Relaxed crystal structures

CdIn2GeN4 (I-4), relaxed in r2SCAN+rVV10:
{"group": "I-4", "cell": {"a": 4.821, "c": 9.775}, "sites": [["In", "2a", 0, 0, 0], ["Ge", "2b", 0, 0, 0.5], ["In", "2c", 0, 0.5, 0.25], ["Cd", "2d", 0, 0.5, 0.75], ["N", "8g", 0.2675, 0.2846, 0.1109]]}

YInN2 (P3m1), relaxed in r2SCAN:
{"group": "P3m1", "cell": {"a": 3.515, "c": 5.736}, "sites": [["Y", "1a", 0, 0, 0], ["N", "1b", "1/3", "2/3", 0.2913], ["In", "1c", "2/3", "1/3", 0.4691], ["N", "1c", "2/3", "1/3", 0.83]]}

CaIn2GeN4 (I-42m), relaxed in r2SCAN:
{"group": "I-42m", "cell": {"a": 5.228, "c": 8.483}, "sites": [["Ca", "2a", 0, 0, 0], ["Ge", "2b", 0, 0, 0.5], ["In", "4d", 0, 0.5, 0.25], ["N", "8i", 0.2886, 0.2886, 0.1201]]}

CdIn2HfN4 (I-42m), relaxed in r2SCAN:
{"group": "I-42m", "cell": {"a": 5.005, "c": 9.93}, "sites": [["Cd", "2a", 0, 0, 0], ["Hf", "2b", 0, 0, 0.5], ["In", "4d", 0, 0.5, 0.25], ["N", "8i", 0.2686, 0.2686, 0.1248]]}

CaIn2SnN4 (I-42m), relaxed in r2SCAN:
{"group": "I-42m", "cell": {"a": 5.176, "c": 9.575}, "sites": [["Ca", "2a", 0, 0, 0], ["Sn", "2b", 0, 0, 0.5], ["In", "4d", 0, 0.5, 0.25], ["N", "8i", 0.2716, 0.2716, 0.1276]]}

Ru2TaIn (Fm-3m), relaxed in r2SCAN+rVV10:
{"group": "Fm-3m", "cell": {"a": 6.31}, "sites": [["Ta", "4a", 0, 0, 0], ["In", "4b", 0.5, 0.5, 0.5], ["Ru", "8c", 0.25, 0.25, 0.25]]}
